Relaxed structures from a DFT study of these cases:
- Al on Ga's site with added H near the interface of amorphous SiO2 on amorphous InGaZnO4 (model 2)
- Al on Ga's site near the interface of amorphous SiO2 on amorphous InGaZnO4 (model 2)

They can include metastable forms and reference structures, such as a clean host or a free molecule. Learned potentials proposed many of the starting structures, and made any amorphous part.

A periodic cell (AlGa19HIn20O150Si35Zn20, charge +1), relaxed in HSE06:
246
Lattice="11 0 0 0 11 0 0 0 26.7144" pbc="T T T"
In 8.339 5.695 0.009
O 3.548 9.094 0.139
In 10.995 9.083 0.082
Zn 9.019 1.186 0.199
O 6.951 1.427 0.157
O 7.22 3.915 0.527
Zn 10.743 3.54 0.58
O 6.726 6.872 0.733
Zn 5.864 0.087 0.886
O 6.827 9.446 0.905
O 9.745 10.605 1.009
Ga 2.549 10.56 1.11
Zn 2.689 7.604 1.219
O 9.794 7.935 1.382
O 9.534 2.443 1.74
Zn 2.395 2.582 1.71
O 3.986 6.284 1.699
O 4.238 0.07 1.795
O 1.48 9.207 1.821
O 1.048 4.105 1.979
O 9.068 5.378 2.023
O 1.65 0.892 2.175
Zn 10.74 6.591 2.31
In 8.507 9.293 2.282
Zn 10.575 0.791 2.423
In 7.917 3.455 2.562
In 5.75 6.67 2.582
O 3.497 3.349 3.046
O 1.514 6.86 2.953
In 2.866 5.287 3.166
O 6.639 2.083 3.45
O 7.464 7.672 3.452
Ga 4.564 10.293 3.458
O 6.793 5.095 3.642
Ga 1.659 8.625 3.637
O 8.923 10.858 3.583
O 3.561 8.774 3.725
In 0.14 3.646 3.757
Ga 8.52 6.037 3.756
O 6.357 10.224 3.777
Zn 4.816 2.399 4.034
O 0.133 1.685 4.229
Zn 1.907 0.871 4.294
O 9.211 4.087 4.303
O 4.46 6.243 4.411
O 10.082 6.747 4.398
O 3.862 0.632 4.528
Ga 7.362 0.696 4.454
O 0.952 10.038 4.637
O 1.547 4.674 5.098
Zn 6.892 8.7 5.104
Zn 10.117 0.128 5.152
Ga 5.777 5.15 5.312
Ga 3.731 7.692 5.443
O 1.817 7.812 5.547
O 8.635 1.355 5.731
O 4.62 3.655 5.672
O 5.054 8.967 5.974
In 0.279 6.387 6.075
O 8.296 9.556 6.14
O 6.178 0.948 6.212
O 2.264 1.877 6.246
In 9.085 3.282 6.246
Ga 2.775 3.655 6.155
O 6.639 6.668 6.161
O 7.141 4.167 6.398
Ga 1.13 9.509 6.485
In 4.356 10.979 6.495
O 0.014 10.983 6.931
O 9.599 5.29 7.025
O 3.947 6.655 7.026
Zn 6.047 2.733 7.124
Zn 7.873 0.314 7.274
Ga 7.786 5.763 7.311
O 2.723 9.907 7.32
Ga 0.87 1.509 7.445
O 10.897 8.334 7.439
Zn 5.542 7.697 7.506
O 10.682 2.917 7.552
Ga 9.075 8.807 7.591
O 2.765 4.102 7.929
O 1.056 6.111 8.164
O 8.265 7.333 8.32
Ga 2.95 5.949 8.369
O 4.488 0.631 8.541
O 7.693 1.962 8.464
Zn 10.94 4.556 8.561
O 8.376 10.043 8.817
Zn 3.396 2.464 8.906
O 5.307 3.165 8.954
O 5.43 8.737 9.041
O 1.705 1.482 9.096
O 7.226 5.206 9.05
Ga 0.653 7.82 9.239
In 3.59 9.745 9.234
O 2.559 7.755 9.569
In 6.046 1.342 9.779
Ga 8.718 2.685 9.845
O 4.157 5.772 9.81
Ga 8.713 6.179 9.825
Ga 5.668 4.715 9.91
O 10.035 1.467 10.14
O 9.535 4.382 10.107
O 0.452 9.559 10.056
Zn 9.774 10.542 10.095
O 10.316 7.067 10.249
In 7.019 8.944 10.319
Ga 0.73 1.977 10.55
O 3.619 2.674 10.976
O 1.068 3.769 10.974
O 3.408 10.542 11.12
O 6.156 10.738 11.075
O 7.503 2.211 11.19
Ga 3.647 7.063 11.151
O 7.838 7.112 11.167
H 3.506 1.808 11.396
O 8.672 9.716 11.585
O 5.928 4.769 11.727
Al 2.637 3.931 11.768
In 1.499 10.047 11.759
Zn 10.56 4.656 11.941
O 5.247 7.897 11.883
O 0.98 1.085 12.127
O 2.995 5.605 12.224
In 9.611 7.937 12.266
O 2.642 8.196 12.317
In 7.473 0.362 12.522
Zn 6.929 3.417 12.676
In 6.651 6.431 12.778
In 4.272 9.604 12.818
O 10.727 6.296 12.853
Zn 1.401 7.022 13.239
O 0.269 9.041 13.316
O 2.566 3.407 13.431
O 6.167 1.908 13.532
O 10.306 3.438 13.624
O 8.064 4.742 13.582
O 8.118 7.579 13.831
O 2.423 10.425 13.834
O 8.909 0.634 13.867
In 0.909 2.096 13.917
O 5.646 10.529 14.039
In 3.454 5.053 14.286
O 5.245 6.213 14.398
Si 1.099 9.824 14.507
Si 9.151 4.076 14.607
Si 5.604 1.008 14.748
O 0.133 0.048 14.99
O 2.159 6.471 15.092
O 4.133 1.48 15.235
Si 9.489 10.931 15.16
Si 8.132 8.073 15.372
O 8.984 9.428 15.382
O 8.295 2.991 15.457
O 3.995 8.226 15.587
O 1.64 2.437 15.738
Si 5.269 7.226 15.699
O 9.86 4.979 15.773
O 6.558 8.156 15.784
O 1.389 8.868 15.765
O 6.581 1.099 16.043
Si 3.16 2.377 16.148
Si 2.501 7.745 16.059
O 3.879 3.948 16.151
O 9.162 0.739 16.508
Si 7.964 1.813 16.504
O 8.774 7.152 16.505
O 5.064 6.203 16.931
Si 9.388 5.794 17.096
Si 4.651 4.723 17.422
O 2.56 7.501 17.631
O 3.176 1.923 17.679
O 5.931 3.886 17.832
O 8.273 4.993 17.94
O 7.932 2.36 18.017
O 10.544 6.19 18.151
O 0.76 0.769 18.42
Si 7.394 3.783 18.525
O 3.648 4.816 18.651
Si 2.03 1.752 18.8
Si 2.582 7.908 19.198
O 1.417 3.171 19.26
O 9.876 9.772 19.265
O 2.999 9.443 19.448
Si 10.868 0.04 19.575
Si 10.856 6.547 19.709
O 1.135 7.522 19.768
O 2.904 1.063 19.977
O 3.654 7.032 20.005
O 7.34 3.82 20.127
Si 3.802 5.444 20.146
O 9.944 1.127 20.361
O 9.701 7.427 20.443
O 0.132 5.14 20.48
Si 2.571 10.584 20.526
Si 1.265 3.989 20.648
Si 9.303 8.989 20.61
O 0.975 10.49 20.632
O 5.26 5.236 20.726
O 2.657 4.737 21.024
O 7.715 9.052 20.974
Si 6.496 4.444 21.36
Si 9.415 0.588 21.803
O 0.991 2.874 21.783
O 9.836 9.976 21.842
O 7.797 0.537 21.917
O 3.211 10.445 21.971
O 7.377 5.481 22.193
Si 7.268 10.012 22.233
O 5.878 3.266 22.266
O 5.677 9.89 22.32
O 10.059 1.519 22.948
Si 4.417 10.611 23.005
Si 0.473 2.279 23.18
O 4.851 1.12 23.355
O 9.633 4.992 23.379
O 8.836 7.397 23.368
Si 8.27 5.876 23.474
Si 5.296 2.636 23.608
O 7.855 9.715 23.725
O 1.399 1.24 24.03
O 3.951 3.381 24.179
O 0.487 3.502 24.222
O 0.942 6.032 24.287
Si 8.886 8.65 24.389
O 3.93 9.928 24.373
Si 10.785 4.914 24.479
O 6.437 2.793 24.759
O 3.22 7.377 24.813
O 7.526 5.605 24.852
O 10.306 9.174 24.869
Si 2.057 6.405 25.395
Si 4.02 8.676 25.372
O 5.596 8.317 25.472
Si 1.213 1.297 25.65
Si 3.459 3.552 25.702
O 8.183 8.127 25.792
O 2.764 4.99 25.908
O 10.218 4.929 26.02
O 10.793 1.857 26.177
O 2.378 2.398 26.253
O 1.538 10.847 26.279
Si 6.337 2.878 26.372
Si 6.765 8.218 26.547
O 1.313 7.174 26.605
O 4.742 3.19 26.671
